Relaxed surfaces of ErInHg2 (Fm-3m)

Miller indices refer to the conventional cell with roughly a = 7.0 Å. A slab's termination, or an adsorbate's site, needn't be the most stable one. Unless it was free, the lattice is the bulk crystal's, which may come from another functional.

A (110) slab (6 Er, 12 Hg and 6 In atoms), relaxed in LDA:
24
Lattice="4.9726 0 0 0 7.0324 0 0 0 27.7116" pbc="T T F"
Hg 2.486 1.749 7.389
Hg 2.486 5.283 7.389
In 0 3.516 7.532
Er 0 0 7.849
In 2.486 0 10.083
Hg 0 1.81 10.148
Er 2.486 3.516 10.146
Hg 0 5.223 10.148
Hg 2.486 1.738 12.568
In 0 3.516 12.644
Hg 2.486 5.294 12.568
Er 0 0 12.673
Er 2.486 3.516 15.039
In 2.486 0 15.067
Hg 0 1.778 15.144
Hg 0 5.254 15.144
Er 0 0 17.566
Hg 2.486 1.707 17.564
In 0 3.516 17.629
Hg 2.486 5.326 17.564
Er 2.486 3.516 19.863
In 2.486 0 20.179
Hg 0 1.767 20.323
Hg 0 5.266 20.323

A (111) slab (8 Er, 16 Hg and 8 In atoms), relaxed in LDA:
32
Lattice="4.9726 0 0 0 8.6129 0 0 0 31.5206" pbc="T T F"
In 0 2.92 8.063
Hg 2.486 1.471 8.495
Hg 0 5.775 8.733
Hg 2.486 7.213 8.78
Er 0 0.071 9.71
Er 2.486 4.304 9.71
Hg 0 2.912 10.924
In 2.486 1.328 11.642
In 0 5.817 11.713
Hg 2.486 4.317 12.677
Hg 0 8.606 12.693
Er 2.486 7.158 13.658
Er 0 2.896 13.909
Hg 2.486 1.412 14.637
Hg 0 5.773 14.793
In 2.486 4.316 15.766
In 0 8.603 15.755
Hg 2.486 7.147 16.728
Hg 0 2.894 16.883
Er 2.486 1.411 17.612
Er 0 5.761 17.862
Hg 2.486 4.314 18.827
Hg 0 8.602 18.844
In 2.486 7.103 19.807
In 0 2.979 19.879
Hg 2.486 1.395 20.596
Er 0 0.002 21.81
Er 2.486 4.236 21.81
Hg 0 5.706 22.741
Hg 2.486 7.144 22.788
Hg 0 2.836 23.025
In 2.486 1.386 23.457

A (331) slab (14 Er, 28 Hg and 14 In atoms), relaxed in LDA:
56
Lattice="4.9726 0 0 0 21.6753 0 0 0 26.5734" pbc="T T F"
In 0 3.275 7.896
Hg 2.486 1.776 7.991
Hg 0 12.405 8.513
Hg 2.486 20.088 8.537
Hg 0 9.155 8.617
Er 0 0.132 8.763
Hg 2.486 13.816 8.802
Er 2.486 10.793 8.999
In 0 18.406 9.118
Hg 0 5.87 9.234
Hg 2.486 16.739 9.184
In 2.486 7.53 9.255
Er 0 15.133 9.901
Er 2.486 4.24 10.042
Hg 0 2.429 10.635
In 2.486 0.576 10.921
In 0 11.215 11.166
Hg 0 20.482 11.375
Hg 2.486 9.563 11.596
Er 2.486 18.824 11.612
Er 0 7.909 11.717
Hg 0 17.179 12.008
In 2.486 15.363 12.134
Hg 2.486 6.361 12.195
In 0 4.671 12.417
Hg 0 13.723 12.556
Hg 2.486 2.883 12.849
Er 0 1.141 13.287
Er 2.486 11.978 13.287
Hg 2.486 21.074 13.725
Hg 0 10.234 14.017
In 0 19.286 14.156
In 2.486 8.594 14.439
Hg 2.486 17.595 14.379
Hg 0 6.777 14.566
Er 0 16.048 14.856
Er 2.486 5.133 14.962
Hg 2.486 14.394 14.978
Hg 0 3.475 15.198
In 0 12.742 15.407
In 2.486 1.706 15.652
Hg 0 21.528 15.939
Er 2.486 19.716 16.531
Er 0 8.824 16.673
In 2.486 16.427 17.318
Hg 0 18.087 17.339
Hg 2.486 7.218 17.39
In 0 5.551 17.455
Er 2.486 13.164 17.574
Er 0 2.149 17.81
Hg 2.486 10.141 17.771
Hg 2.486 3.869 18.036
Hg 0 14.802 17.957
Hg 0 11.552 18.06
Hg 2.486 0.505 18.582
In 0 20.682 18.677

A (211) slab (8 Er, 16 Hg and 8 In atoms), relaxed in LDA:
32
Lattice="4.9726 0 0 0 12.1804 0 0 0 25.3284" pbc="T T F"
Hg 2.486 6.895 7.569
Hg 2.486 0.874 7.73
In 2.486 10.121 7.9
Er 2.486 3.934 8.062
Hg 0 2.572 8.689
Hg 0 8.812 8.672
In 0 5.86 8.877
Er 0 11.81 9.182
Er 2.486 8.15 10.511
In 2.486 1.938 10.594
Hg 2.486 5.164 10.649
Hg 2.486 11.14 10.732
Er 0 3.892 11.714
Hg 0 6.995 11.812
In 0 10.006 11.932
Hg 0 0.887 11.966
Hg 2.486 3.173 13.362
In 2.486 6.235 13.396
Hg 2.486 9.246 13.516
Er 2.486 0.168 13.614
Hg 0 5.101 14.596
In 0 2.122 14.734
Hg 0 11.077 14.679
Er 0 8.09 14.818
Er 2.486 4.431 16.146
In 2.486 10.381 16.451
Hg 2.486 1.488 16.639
Hg 2.486 7.429 16.657
Er 0 0.126 17.267
In 0 6.12 17.428
Hg 0 3.186 17.599
Hg 0 9.346 17.76
